Relaxed point defects in Bi3VO7 (P-1)

Each is one defect in a periodic cell, named by the atoms that it adds and removes. Nearby atoms may have rearranged, and its site needn't be the most stable one. Unless it was free, the lattice is the bulk crystal's, which may come from another functional.

One interstitial Ag atom (AgBi24O56V8, atomic moments summing to 0.7 μB), loosely relaxed in HSE06:
89
Lattice="5.5054 -8.5269 0.0891 5.9641 8.5668 0.0122 0.7191 2.1506 14.0241" pbc="T T T"
Ag 8.188 -3.852 0.329
O 3.754 -2.576 0.687
Bi 1.396 -1.103 0.69
Bi 7.17 -0.971 0.712
O 5.188 3.553 1.148
O 4.781 -5.186 1.239
O 2.93 0.526 1.203
O 5.87 0.702 1.211
O 5.611 -7.912 1.337
O 8.73 0.564 1.255
O 4.996 6.447 1.387
V 4.417 -3.612 1.838
Bi 6.668 -6.185 1.945
Bi 6.998 2.367 1.983
V 4.903 4.924 2.138
O 5.88 -2.954 2.447
O 1.931 -1.143 3.028
O 7.74 -1.014 3.02
Bi 3.926 -0.082 3.015
Bi 9.74 -0.092 3.035
O 3.442 4.738 3.042
O 3.34 -3.773 3.165
O 6.184 4.788 3.285
O 3.059 1.66 3.801
O 8.809 1.696 3.824
O 5.874 1.824 3.771
O 5.751 -6.352 3.859
Bi 7.297 -2.612 4.286
Bi 7.695 5.95 4.535
Bi 4.367 3.002 4.892
Bi 10.006 3.061 4.945
O 8.877 -1.392 5.368
O 5.897 -1.136 5.358
O 3.172 -1.026 5.422
O 6.108 7.331 5.407
Bi 1.313 0.977 5.548
Bi 7.042 0.925 5.568
O 2.173 3.029 6.18
O 7.712 3.104 6.168
V 4.518 -1.576 6.348
O 5.078 1.547 6.293
O 10.767 1.567 6.33
V 4.707 6.809 6.318
O 4.438 -3.21 6.402
O 4.826 5.196 6.558
O 7.311 -3.041 7.546
O 7.681 5.411 7.723
V 7.446 -4.651 7.797
O 1.388 0.554 7.792
V 7.636 3.773 7.775
O 10.011 -0.89 7.944
O 7.087 0.593 7.856
O 4.441 -0.924 7.963
Bi 5.118 1.228 8.582
Bi 10.843 1.165 8.576
O 6.026 -5.189 8.664
O 8.984 3.237 8.708
O 6.261 3.309 8.752
O 3.251 3.573 8.78
Bi 2.154 -0.885 9.218
Bi 7.789 -0.846 9.27
Bi 4.522 -3.772 9.587
Bi 4.896 4.812 9.808
O 3.331 0.528 10.305
O 9.081 0.53 10.314
O 6.397 8.519 10.272
O 6.232 0.263 10.362
O 6.211 -2.917 10.79
Bi 2.447 2.326 11.106
Bi 8.246 2.299 11.073
O 4.45 3.225 11.093
O 10.215 3.315 11.076
O 9.052 6.08 11.087
O 8.883 -2.469 11.208
O 6.484 5.123 11.455
V 7.397 -2.788 12.017
Bi 5.079 -0.156 12.187
Bi 5.482 8.355 12.195
V 7.832 5.804 12.265
O 6.524 10.095 12.835
O 7.504 -4.233 12.905
O 3.464 1.606 12.855
O 9.204 1.698 12.911
O 7.348 7.334 12.9
O 6.937 -1.423 12.956
O 6.223 1.492 12.955
Bi 4.963 3.187 13.423
O 8.405 4.722 13.427
Bi 10.7 3.283 13.455

One interstitial Ag atom (AgBi24O56V8, charge -1), loosely relaxed in HSE06:
89
Lattice="5.5054 -8.5269 0.0891 5.9641 8.5668 0.0122 0.7191 2.1506 14.0241" pbc="T T T"
Ag 8.396 -3.807 0.27
O 3.73 -2.579 0.676
Bi 1.396 -1.091 0.725
Bi 7.224 -1.118 0.692
O 4.798 -5.165 1.235
O 8.788 0.453 1.23
O 2.942 0.558 1.215
O 5.242 3.522 1.212
O 5.628 -7.877 1.348
O 5.785 0.66 1.269
O 5.15 6.471 1.542
V 4.41 -3.598 1.831
Bi 6.704 -6.139 1.923
Bi 6.961 2.306 1.966
V 4.938 4.917 2.194
O 5.852 -2.903 2.447
O 1.95 -1.132 3.031
O 7.774 -1.057 3.006
Bi 9.766 -0.12 3.047
Bi 4.013 -0.023 2.991
O 3.338 -3.779 3.157
O 3.516 4.753 3.158
O 6.217 4.707 3.345
O 3.091 1.695 3.793
O 8.832 1.668 3.846
O 5.869 1.78 3.792
O 5.788 -6.277 3.858
Bi 7.294 -2.623 4.291
Bi 7.719 5.96 4.523
Bi 4.398 3.01 4.915
Bi 10.013 3.056 4.934
O 5.903 -1.135 5.344
O 8.864 -1.399 5.378
O 6.098 7.321 5.394
O 3.169 -1.004 5.463
Bi 1.329 0.981 5.518
Bi 7.055 0.918 5.584
O 2.189 3.016 6.171
O 7.666 3.112 6.168
O 5.078 1.513 6.305
O 10.781 1.561 6.307
V 4.705 6.807 6.314
O 4.43 -3.201 6.398
V 4.526 -1.567 6.351
O 4.819 5.196 6.577
O 7.293 -3.04 7.49
O 7.659 5.423 7.714
V 7.428 -4.646 7.772
O 1.386 0.546 7.759
V 7.606 3.787 7.773
O 10.012 -0.884 7.932
O 7.092 0.612 7.869
O 4.484 -0.928 7.972
O 5.994 -5.178 8.613
Bi 5.105 1.226 8.583
Bi 10.842 1.158 8.563
O 8.956 3.248 8.7
O 6.231 3.329 8.75
O 3.215 3.598 8.777
Bi 2.132 -0.867 9.218
Bi 7.767 -0.853 9.267
Bi 4.505 -3.769 9.585
Bi 4.87 4.836 9.801
O 6.37 8.506 10.222
O 6.194 0.221 10.34
O 9.051 0.536 10.291
O 3.285 0.579 10.279
O 6.267 -2.992 10.72
Bi 8.243 2.311 11.075
Bi 2.431 2.371 11.125
O 4.423 3.259 11.089
O 10.213 3.306 11.061
O 9.085 6.1 11.132
O 8.872 -2.425 11.234
O 6.506 5.134 11.374
V 7.37 -2.773 12.012
Bi 5.031 -0.151 12.177
Bi 5.397 8.363 12.196
V 7.814 5.805 12.257
O 7.459 -4.203 12.926
O 6.788 -1.418 12.882
O 6.203 1.478 12.925
O 3.432 1.663 12.874
O 9.22 1.657 12.876
O 7.299 7.312 12.895
O 6.5 10.072 12.889
O 8.33 4.691 13.424
Bi 4.989 3.183 13.453
Bi 10.721 3.255 13.489

One interstitial Na atom (Bi24NaO56V8, charge +1), loosely relaxed in r2SCAN:
89
Lattice="5.5054 -8.5269 0.0891 5.9641 8.5668 0.0122 0.7191 2.1506 14.0241" pbc="T T T"
Bi 1.475 -1.175 0.593
O 3.83 -2.49 0.748
O 9.542 -2.511 0.725
Bi 7.19 -0.865 0.736
Na 7.288 -3.814 0.89
O 5.141 3.458 1.142
O 4.959 -5.1 1.209
O 2.968 0.455 1.213
O 5.651 -8.02 1.286
O 8.748 0.617 1.29
O 5.906 0.765 1.273
V 4.561 4.916 1.841
V 4.371 -3.64 1.9
Bi 7.043 2.464 1.908
Bi 6.814 -6.451 2.089
O 5.758 -2.964 2.707
O 3.137 4.547 2.772
O 5.779 5.585 2.856
O 1.955 -1.139 2.993
Bi 3.946 -0.222 3.032
O 3.12 -3.939 3.06
O 7.733 -1.01 3.076
Bi 9.765 -0.057 3.102
O 3.078 1.56 3.788
O 6.006 2.197 3.818
O 5.658 -6.741 3.868
O 8.825 1.663 3.907
Bi 7.291 -2.587 4.391
Bi 7.492 5.887 4.385
Bi 4.278 3.043 4.857
Bi 10.088 3.026 4.997
O 3.109 -1.313 5.356
O 8.86 -1.257 5.449
O 5.841 -1.176 5.389
O 6.101 7.371 5.41
Bi 7.047 0.995 5.528
Bi 1.334 0.872 5.604
O 2.05 3.062 6.127
O 5.022 1.608 6.244
O 7.914 3.073 6.189
V 4.47 -1.702 6.369
O 10.795 1.548 6.389
V 4.704 6.844 6.356
O 4.777 5.191 6.485
O 4.54 -3.343 6.562
O 7.362 -3.04 7.642
O 7.594 5.501 7.583
V 7.462 -4.686 7.793
O 1.408 0.553 7.847
O 7.112 0.622 7.81
V 7.72 3.86 7.764
O 4.333 -0.906 7.932
O 10.07 -0.922 8.03
Bi 5.107 1.236 8.533
Bi 10.862 1.218 8.662
O 6.34 3.314 8.714
O 3.336 3.441 8.678
O 6.1 -5.233 8.777
O 9.078 3.501 8.777
Bi 2.137 -0.92 9.232
Bi 7.835 -0.83 9.225
Bi 4.906 4.809 9.706
Bi 4.704 -3.75 9.788
O 6.211 0.202 10.32
O 3.374 0.519 10.274
O 9.07 0.573 10.316
O 6.477 8.677 10.315
Bi 2.422 2.266 11.007
O 8.929 -2.411 11.107
Bi 8.182 2.331 11.101
O 4.416 3.285 11.086
O 10.206 3.254 11.126
O 9.192 6.129 11.186
O 6.556 5.196 11.287
O 6.367 -3.535 11.389
V 7.647 -2.734 12.219
Bi 5.156 -0.106 12.205
V 7.852 5.819 12.244
Bi 5.409 8.365 12.198
O 3.417 1.681 12.85
O 6.511 10.084 12.836
O 7.089 -1.224 12.86
O 6.255 1.603 12.898
O 9.184 1.723 12.929
O 7.32 7.322 12.932
Bi 4.922 3.295 13.398
Bi 10.713 3.29 13.443
O 8.324 4.647 13.398
O 2.725 4.852 13.437

One interstitial Na atom (Bi24NaO56V8, charge -1), loosely relaxed in r2SCAN:
89
Lattice="5.5054 -8.5269 0.0891 5.9641 8.5668 0.0122 0.7191 2.1506 14.0241" pbc="T T T"
O 3.184 -3.001 0.427
Bi 1.462 -1.233 0.7
Bi 7.175 -1.115 0.654
O 4.264 6.115 0.656
O 5.026 3.323 1.123
O 3.094 0.32 1.178
O 4.888 -5.14 1.299
O 5.878 0.597 1.288
O 8.667 0.567 1.292
O 5.506 -8.025 1.381
V 4.093 -3.664 1.706
V 4.887 4.93 1.733
Bi 7.014 2.332 1.843
Bi 6.794 -6.286 1.876
O 5.256 -2.453 2.161
O 6.469 5.398 2.223
O 7.691 -1.24 2.907
O 2.07 -1.086 2.993
Bi 4.097 -0.094 3.041
O 3.131 -3.961 3.131
Bi 9.646 -0.248 3.095
Bi 7.185 -3.343 3.193
O 3.994 4.929 3.228
O 3.151 1.745 3.735
O 6.016 2.07 3.777
O 5.891 -6.218 3.892
O 8.903 1.582 3.875
Bi 7.547 5.915 4.311
Bi 4.425 3.066 4.9
Bi 10.067 3.057 4.945
O 3.179 -1.51 5.34
O 6.183 7.473 5.317
O 8.947 -0.922 5.538
Bi 1.39 1.037 5.515
Bi 7.071 0.859 5.598
O 5.875 -1.169 5.66
Na 7.527 -2.628 5.979
O 7.798 3.037 6.246
O 2.095 3.161 6.234
O 5.045 1.518 6.291
O 10.874 1.6 6.328
V 4.794 7.031 6.325
O 4.663 5.372 6.39
V 4.493 -1.775 6.453
O 4.743 -3.404 6.743
O 7.634 5.494 7.567
O 1.45 0.63 7.797
V 7.665 3.85 7.786
O 7.161 0.526 7.856
V 7.516 -4.807 7.979
O 4.232 -0.934 7.999
O 7.573 -3.137 8.084
O 10.251 -0.881 8.073
Bi 5.115 1.177 8.558
Bi 10.879 1.256 8.632
O 6.253 3.36 8.71
O 3.375 3.16 8.759
O 8.998 3.441 8.839
O 6.105 -5.263 8.912
Bi 2.089 -0.882 9.197
Bi 7.898 -0.818 9.381
Bi 4.668 -3.683 9.728
Bi 4.815 4.788 9.771
O 6.229 0.156 10.345
O 3.369 0.491 10.3
O 6.51 8.847 10.32
O 9.129 0.66 10.358
O 6.566 5.357 11.042
O 6.354 -3.045 11.088
Bi 2.392 2.223 11.126
Bi 8.304 2.469 11.134
O 4.453 3.245 11.133
O 3.233 -2.398 11.182
O 10.273 3.372 11.158
O 9.022 -2.398 11.411
Bi 5.08 -0.218 12.171
V 7.795 5.834 12.163
Bi 5.364 8.435 12.186
V 7.556 -2.723 12.282
O 3.481 1.531 12.845
O 6.556 10.11 12.834
O 9.29 1.69 12.913
O 7.258 7.281 12.917
O 6.225 1.453 12.964
O 7.026 -1.294 13.062
O 8.103 4.54 13.245
O 7.743 -4.085 13.323
Bi 4.987 3.161 13.442
Bi 10.799 3.266 13.614

One interstitial Na atom (Bi24NaO56V8, charge -3), loosely relaxed in r2SCAN:
89
Lattice="5.5054 -8.5269 0.0891 5.9641 8.5668 0.0122 0.7191 2.1506 14.0241" pbc="T T T"
O 3.334 -2.999 0.442
Bi 1.5 -1.208 0.736
O 9.583 -2.465 0.794
Bi 7.303 -1.154 1.022
O 4.738 -5.317 1.242
O 3.228 0.273 1.185
O 5.071 3.355 1.166
O 5.519 -8.105 1.339
O 8.712 0.604 1.274
O 5.916 0.602 1.364
V 4.159 -3.76 1.707
V 4.853 4.942 1.781
Bi 7.122 2.307 1.923
Bi 6.767 -6.27 2.142
O 5.382 -2.561 2.187
O 6.411 5.564 2.273
O 2.124 -1.024 3.027
O 3.068 -3.937 3.054
O 7.714 -0.992 3.147
Bi 4.15 -0.026 3.083
Bi 9.685 -0.091 3.185
O 3.972 4.846 3.226
O 3.12 1.824 3.671
Bi 6.46 -3.747 3.798
O 8.803 1.754 3.754
O 5.965 2.117 3.769
O 5.702 -6.894 3.925
Bi 7.587 5.931 4.28
Bi 4.385 3.144 4.877
Bi 10.12 3.112 5.008
O 3.286 -1.529 5.327
O 6.394 7.522 5.503
Bi 1.483 0.996 5.627
Bi 7.011 0.961 5.572
Na 7.921 -2.325 5.694
O 9.195 -0.539 5.657
O 5.985 -1.194 5.805
O 2.036 3.353 6.043
O 4.927 1.468 6.229
O 7.41 3.169 6.221
O 4.629 5.554 6.331
V 4.936 7.191 6.43
V 4.547 -1.772 6.511
O 11.067 1.733 6.471
O 4.675 -3.412 6.849
O 7.589 5.529 7.687
V 7.471 -4.607 7.811
O 7.565 -2.947 7.844
V 7.551 3.87 7.801
O 1.541 0.726 7.943
O 7.095 0.671 7.854
O 4.253 -0.916 8.037
O 10.405 -0.818 8.188
Bi 5.04 1.263 8.539
O 3.338 3.348 8.568
Bi 10.947 1.36 8.746
O 8.959 3.344 8.679
O 6.111 -5.064 8.834
O 6.188 3.408 8.818
Bi 2.088 -0.843 9.299
Bi 7.798 -0.724 9.357
Bi 4.496 -3.676 9.625
Bi 4.737 4.885 9.755
O 6.25 0.366 10.358
O 3.407 0.505 10.36
O 9.127 0.628 10.373
O 6.52 8.858 10.408
O 6.175 -2.644 10.81
O 6.411 5.63 11.049
O 4.394 3.349 11.116
O 10.282 3.35 11.067
Bi 2.38 2.278 11.185
O 8.857 -2.366 11.335
Bi 8.304 2.395 11.279
O 9.107 6.14 11.269
V 7.341 -2.714 12.104
Bi 5.042 -0.147 12.142
V 7.686 5.842 12.21
Bi 5.326 8.419 12.25
O 7.321 -4.27 12.85
O 3.519 1.587 12.853
O 9.368 1.598 12.935
O 6.617 10.041 12.853
O 6.272 1.451 12.966
O 6.92 -1.426 13.133
O 7.866 4.408 13.145
O 7.264 7.243 13.101
Bi 5.134 3.158 13.507
Bi 10.917 3.23 13.654

One interstitial Na atom (Bi24NaO56V8, charge -2, atomic moments summing to 0.9 μB), loosely relaxed in r2SCAN:
89
Lattice="5.5054 -8.5269 0.0891 5.9641 8.5668 0.0122 0.7191 2.1506 14.0241" pbc="T T T"
O 3.188 -3.014 0.417
O 9.752 -2.352 0.744
Bi 1.46 -1.249 0.698
Bi 7.192 -1.112 0.664
O 5.02 3.301 1.131
O 3.102 0.315 1.179
O 4.905 -5.134 1.303
O 5.881 0.591 1.288
O 8.679 0.56 1.293
O 5.519 -8.019 1.387
V 4.101 -3.662 1.7
V 4.857 4.938 1.709
Bi 6.978 2.344 1.847
Bi 6.808 -6.299 1.887
O 5.249 -2.447 2.162
O 6.464 5.412 2.216
O 7.689 -1.237 2.923
O 2.074 -1.092 2.976
O 3.124 -3.967 3.108
Bi 9.65 -0.253 3.089
Bi 4.1 -0.095 3.054
Bi 7.222 -3.348 3.19
O 4.006 4.936 3.259
O 3.147 1.752 3.724
O 6.009 2.067 3.778
O 5.892 -6.233 3.887
O 8.913 1.571 3.89
Bi 7.516 5.905 4.281
Bi 4.404 3.09 4.91
Bi 10.072 3.061 4.941
O 3.174 -1.483 5.319
O 6.168 7.458 5.314
O 8.939 -0.943 5.543
Bi 1.414 1.061 5.521
Bi 7.061 0.862 5.588
O 5.868 -1.168 5.65
Na 7.506 -2.642 5.998
O 7.809 3.045 6.235
O 2.147 3.145 6.2
O 5.048 1.525 6.296
O 10.893 1.628 6.338
V 4.79 7.013 6.328
V 4.475 -1.768 6.435
O 4.663 5.349 6.402
O 4.7 -3.407 6.707
O 7.632 5.498 7.566
O 7.166 0.522 7.846
O 1.46 0.642 7.809
V 7.67 3.853 7.779
V 7.519 -4.815 7.979
O 4.218 -0.934 7.986
O 7.543 -3.116 8.119
O 10.251 -0.89 8.068
Bi 5.11 1.176 8.555
Bi 10.889 1.268 8.643
O 6.254 3.357 8.696
O 3.387 3.135 8.796
O 8.998 3.44 8.831
O 6.087 -5.271 8.952
Bi 2.09 -0.88 9.206
Bi 7.905 -0.827 9.365
Bi 4.689 -3.693 9.716
Bi 4.794 4.775 9.741
O 6.237 0.147 10.343
O 3.377 0.483 10.303
O 6.515 8.85 10.328
O 9.127 0.667 10.356
O 6.579 5.362 11.029
O 6.341 -3.06 11.118
Bi 2.42 2.228 11.114
Bi 8.292 2.467 11.134
O 4.472 3.254 11.141
O 3.232 -2.38 11.196
O 10.252 3.385 11.166
O 9.015 -2.396 11.401
Bi 5.078 -0.219 12.161
V 7.792 5.84 12.164
Bi 5.358 8.446 12.204
V 7.561 -2.723 12.289
O 3.499 1.524 12.841
O 6.55 10.119 12.83
O 9.276 1.695 12.908
O 7.24 7.282 12.93
O 6.233 1.449 12.957
O 7.037 -1.293 13.073
O 8.097 4.538 13.242
O 7.762 -4.083 13.335
Bi 5.002 3.157 13.449
Bi 10.788 3.247 13.621

One interstitial Na atom (Bi24NaO56V8, atomic moments summing to 0.7 μB), loosely relaxed in r2SCAN:
89
Lattice="5.5054 -8.5269 0.0891 5.9641 8.5668 0.0122 0.7191 2.1506 14.0241" pbc="T T T"
O 3.177 -3.024 0.406
Bi 7.152 -1.071 0.583
O 9.659 -2.467 0.723
Bi 1.465 -1.214 0.705
O 5.084 3.351 1.071
O 3.042 0.395 1.201
O 4.903 -5.119 1.287
O 8.694 0.544 1.274
O 5.884 0.629 1.255
O 5.598 -7.972 1.402
V 4.073 -3.669 1.696
V 4.801 4.917 1.726
Bi 7.025 2.344 1.828
Bi 6.791 -6.279 1.887
O 5.207 -2.42 2.19
O 6.284 5.499 2.372
O 7.669 -1.189 2.957
O 2.114 -1.126 2.977
Bi 4.09 -0.094 3.043
O 3.076 -4.009 3.075
Bi 9.663 -0.228 3.083
O 3.726 4.761 3.098
Bi 7.052 -3.162 3.335
O 3.144 1.725 3.764
O 6.03 2.103 3.757
O 5.871 -6.283 3.896
O 8.892 1.571 3.867
Bi 7.566 5.913 4.336
Bi 4.433 3.049 4.885
Bi 10.058 3.026 4.953
O 3.231 -1.494 5.321
O 6.229 7.492 5.305
O 8.989 -0.909 5.512
Bi 1.401 1.052 5.523
O 5.946 -1.268 5.611
Bi 7.084 0.834 5.57
Na 7.648 -2.608 6.148
O 7.845 2.992 6.246
O 2.073 3.228 6.229
O 5.041 1.48 6.251
O 10.869 1.595 6.341
V 4.835 7.054 6.311
V 4.537 -1.804 6.431
O 4.684 5.395 6.355
O 4.729 -3.439 6.718
O 7.63 5.476 7.521
O 7.173 0.488 7.819
O 1.476 0.664 7.815
V 7.683 3.839 7.772
V 7.526 -4.849 8.012
O 4.291 -0.97 7.981
O 10.275 -0.882 8.063
O 7.642 -3.188 8.213
Bi 5.139 1.147 8.526
Bi 10.895 1.261 8.637
O 6.266 3.345 8.687
O 3.387 3.065 8.754
O 9.004 3.466 8.853
O 6.111 -5.275 8.952
Bi 2.109 -0.882 9.182
Bi 7.924 -0.815 9.388
Bi 4.804 4.768 9.745
Bi 4.681 -3.671 9.757
O 3.409 0.462 10.31
O 9.148 0.673 10.349
O 6.537 8.829 10.33
O 6.274 0.193 10.356
O 6.523 5.36 11.044
Bi 2.427 2.191 11.115
Bi 8.267 2.471 11.093
O 4.448 3.241 11.135
O 6.272 -3.015 11.228
O 10.249 3.376 11.177
O 9.157 6.169 11.153
O 8.983 -2.398 11.35
V 7.772 5.834 12.148
Bi 5.111 -0.219 12.157
Bi 5.372 8.42 12.173
V 7.571 -2.695 12.319
O 3.492 1.522 12.865
O 9.235 1.713 12.893
O 7.243 7.28 12.917
O 6.515 10.102 12.879
O 6.224 1.478 12.959
O 7.112 -1.241 13.105
O 8.116 4.538 13.215
O 7.828 -4.038 13.371
Bi 4.964 3.193 13.441
Bi 10.757 3.27 13.546

One interstitial Na atom (Bi24NaO56V8, charge +1), relaxed in HSE06:
89
Lattice="5.5054 -8.5269 0.0891 5.9641 8.5668 0.0122 0.7191 2.1506 14.0241" pbc="T T T"
Bi 1.482 -1.15 0.595
O 9.54 -2.533 0.734
Bi 7.197 -0.836 0.733
O 3.83 -2.537 0.751
Na 7.299 -3.797 0.887
O 4.97 -5.101 1.246
O 2.976 0.441 1.213
O 5.141 3.468 1.165
O 5.674 -8.011 1.277
O 8.759 0.603 1.295
O 5.918 0.775 1.263
V 4.563 4.924 1.849
V 4.381 -3.643 1.912
Bi 7.008 2.477 1.904
Bi 6.786 -6.43 2.085
O 5.761 -2.956 2.694
O 3.168 4.566 2.794
O 5.783 5.592 2.837
O 1.958 -1.139 2.985
Bi 3.927 -0.232 3.033
O 3.15 -3.926 3.077
O 7.734 -1.011 3.066
Bi 9.742 -0.075 3.112
O 3.094 1.548 3.795
O 6.006 2.216 3.818
O 5.669 -6.71 3.873
O 8.837 1.644 3.931
Bi 7.277 -2.563 4.383
Bi 7.484 5.907 4.369
Bi 4.271 3.031 4.847
Bi 10.077 3.013 4.998
O 3.117 -1.321 5.338
O 8.868 -1.262 5.43
O 5.837 -1.164 5.377
O 6.103 7.38 5.396
Bi 7.035 1.019 5.535
Bi 1.323 0.885 5.61
O 2.063 3.05 6.16
O 7.92 3.06 6.221
V 4.472 -1.688 6.348
O 5.039 1.637 6.252
V 4.707 6.859 6.332
O 10.816 1.565 6.397
O 4.556 -3.307 6.539
O 4.786 5.23 6.461
O 7.585 5.465 7.604
O 7.355 -3.077 7.661
V 7.462 -4.701 7.813
O 1.391 0.53 7.84
O 7.09 0.601 7.803
V 7.717 3.847 7.785
O 4.325 -0.894 7.898
O 10.067 -0.908 7.994
Bi 5.117 1.215 8.528
Bi 10.873 1.199 8.656
O 6.344 3.303 8.728
O 3.326 3.445 8.701
O 6.101 -5.242 8.787
O 9.068 3.513 8.796
Bi 2.146 -0.908 9.236
Bi 7.841 -0.816 9.223
Bi 4.917 4.788 9.717
Bi 4.717 -3.769 9.802
O 6.198 0.163 10.311
O 3.355 0.538 10.258
O 9.05 0.591 10.296
O 6.465 8.639 10.31
Bi 2.447 2.284 10.997
O 8.898 -2.434 11.088
Bi 8.202 2.344 11.093
O 4.421 3.281 11.092
O 10.204 3.254 11.136
O 9.166 6.112 11.173
O 6.553 5.196 11.299
O 6.367 -3.536 11.411
V 7.645 -2.738 12.214
Bi 5.187 -0.125 12.205
V 7.848 5.816 12.234
Bi 5.447 8.342 12.204
O 7.086 -1.228 12.835
O 6.49 10.068 12.849
O 6.232 1.588 12.91
O 3.397 1.704 12.851
O 9.158 1.75 12.934
O 7.316 7.313 12.913
Bi 4.912 3.27 13.4
Bi 10.708 3.261 13.446
O 8.324 4.68 13.393
O 2.734 4.878 13.42

One interstitial Na atom (Bi24NaO56V8, charge -1), loosely relaxed in HSE06:
89
Lattice="5.5054 -8.5269 0.0891 5.9641 8.5668 0.0122 0.7191 2.1506 14.0241" pbc="T T T"
O 3.197 -3.023 0.455
Bi 1.472 -1.218 0.704
Bi 7.191 -1.085 0.664
O 4.255 6.085 0.665
O 3.105 0.304 1.181
O 5.032 3.336 1.154
O 4.903 -5.114 1.333
O 5.894 0.608 1.279
O 8.69 0.556 1.288
O 5.543 -8.01 1.368
V 4.1 -3.652 1.725
V 4.882 4.939 1.747
Bi 6.975 2.347 1.837
Bi 6.77 -6.272 1.881
O 5.239 -2.44 2.155
O 6.443 5.416 2.237
O 7.694 -1.237 2.903
O 2.073 -1.088 2.992
Bi 4.069 -0.11 3.047
O 3.145 -3.931 3.137
Bi 9.623 -0.245 3.092
Bi 7.188 -3.328 3.165
O 3.984 4.941 3.223
O 3.169 1.722 3.75
O 6.036 2.114 3.785
O 5.891 -6.244 3.893
O 8.917 1.576 3.887
Bi 7.554 5.931 4.315
Bi 4.422 3.05 4.883
Bi 10.077 3.04 4.931
O 3.182 -1.497 5.33
O 6.185 7.481 5.313
O 8.958 -0.927 5.521
Bi 1.381 1.047 5.532
Bi 7.067 0.885 5.612
O 5.864 -1.141 5.659
Na 7.513 -2.638 5.972
O 5.075 1.555 6.3
O 10.887 1.619 6.331
O 7.824 3.027 6.28
O 2.084 3.16 6.261
V 4.793 7.036 6.303
V 4.493 -1.751 6.438
O 4.675 5.397 6.365
O 4.741 -3.358 6.723
O 7.622 5.461 7.583
O 1.431 0.61 7.801
V 7.669 3.839 7.805
O 7.14 0.507 7.854
V 7.507 -4.81 7.992
O 4.222 -0.911 7.971
O 10.236 -0.872 8.036
O 7.557 -3.159 8.087
Bi 5.123 1.166 8.55
Bi 10.888 1.233 8.628
O 6.262 3.346 8.724
O 3.354 3.162 8.77
O 6.101 -5.272 8.908
O 8.992 3.45 8.854
Bi 2.098 -0.871 9.203
Bi 7.899 -0.809 9.38
Bi 4.671 -3.7 9.743
Bi 4.827 4.77 9.776
O 6.22 0.127 10.34
O 3.352 0.501 10.285
O 9.11 0.668 10.34
O 6.487 8.802 10.31
O 6.558 5.344 11.045
O 6.351 -3.085 11.103
Bi 2.433 2.227 11.124
Bi 8.329 2.467 11.141
O 4.45 3.246 11.135
O 10.272 3.371 11.165
O 9.176 6.149 11.182
O 8.997 -2.407 11.382
V 7.787 5.828 12.148
Bi 5.12 -0.23 12.174
Bi 5.395 8.424 12.192
V 7.555 -2.728 12.266
O 6.548 10.092 12.845
O 3.481 1.542 12.852
O 9.284 1.694 12.914
O 7.252 7.272 12.888
O 7.02 -1.296 13.021
O 6.216 1.443 12.966
O 8.095 4.565 13.232
O 7.759 -4.052 13.321
Bi 4.984 3.134 13.446
Bi 10.799 3.223 13.614

One interstitial Na atom (Bi24NaO56V8, charge -3), relaxed in HSE06:
89
Lattice="5.5054 -8.5269 0.0891 5.9641 8.5668 0.0122 0.7191 2.1506 14.0241" pbc="T T T"
O 3.34 -3.028 0.472
Bi 1.493 -1.185 0.742
O 9.581 -2.503 0.79
Bi 7.321 -1.14 1.039
O 3.233 0.255 1.185
O 5.113 3.369 1.188
O 5.544 -8.104 1.332
O 4.75 -5.3 1.277
O 8.735 0.577 1.275
O 5.934 0.595 1.364
V 4.155 -3.759 1.73
V 4.862 4.949 1.788
Bi 7.081 2.313 1.913
Bi 6.747 -6.232 2.179
O 5.391 -2.599 2.202
O 6.393 5.6 2.28
O 2.12 -1.019 3.023
O 3.073 -3.92 3.075
O 7.734 -0.984 3.135
Bi 4.115 -0.043 3.082
Bi 9.68 -0.084 3.199
O 3.978 4.842 3.208
O 3.134 1.804 3.671
Bi 6.446 -3.774 3.827
O 8.823 1.752 3.752
O 5.976 2.148 3.78
O 5.707 -6.901 3.94
Bi 7.593 5.95 4.277
Bi 4.372 3.135 4.859
Bi 10.124 3.104 4.988
O 3.279 -1.508 5.312
O 6.391 7.53 5.504
Bi 1.456 1 5.644
Bi 7.002 0.99 5.589
Na 7.901 -2.31 5.687
O 9.2 -0.537 5.658
O 5.955 -1.16 5.789
O 2.032 3.343 6.074
O 4.95 1.51 6.235
O 7.425 3.169 6.246
O 4.631 5.58 6.308
V 4.931 7.198 6.415
V 4.534 -1.741 6.489
O 11.058 1.734 6.474
O 4.665 -3.358 6.819
O 7.559 5.507 7.703
V 7.473 -4.608 7.823
O 7.566 -2.966 7.848
V 7.544 3.868 7.816
O 1.517 0.71 7.945
O 7.075 0.659 7.856
O 4.23 -0.889 8.004
O 10.399 -0.813 8.164
Bi 5.046 1.253 8.528
O 3.32 3.349 8.586
Bi 10.954 1.348 8.737
O 8.941 3.364 8.693
O 6.1 -5.067 8.808
O 6.182 3.394 8.814
Bi 2.093 -0.832 9.308
Bi 7.806 -0.713 9.357
Bi 4.508 -3.684 9.624
Bi 4.754 4.867 9.763
O 6.217 0.307 10.346
O 3.389 0.518 10.359
O 9.103 0.648 10.357
O 6.498 8.833 10.399
O 6.184 -2.703 10.809
O 4.383 3.348 11.12
O 10.287 3.356 11.059
O 6.42 5.556 11.071
Bi 2.409 2.29 11.186
O 8.847 -2.37 11.307
Bi 8.344 2.413 11.274
O 9.094 6.126 11.25
V 7.349 -2.72 12.08
Bi 5.076 -0.167 12.148
V 7.694 5.831 12.198
Bi 5.354 8.414 12.255
O 7.369 -4.237 12.854
O 3.512 1.598 12.857
O 9.391 1.611 12.924
O 6.614 10.028 12.869
O 6.252 1.432 12.964
O 7.262 7.241 13.044
O 6.911 -1.426 13.073
O 7.913 4.456 13.174
Bi 5.114 3.118 13.5
Bi 10.928 3.21 13.673
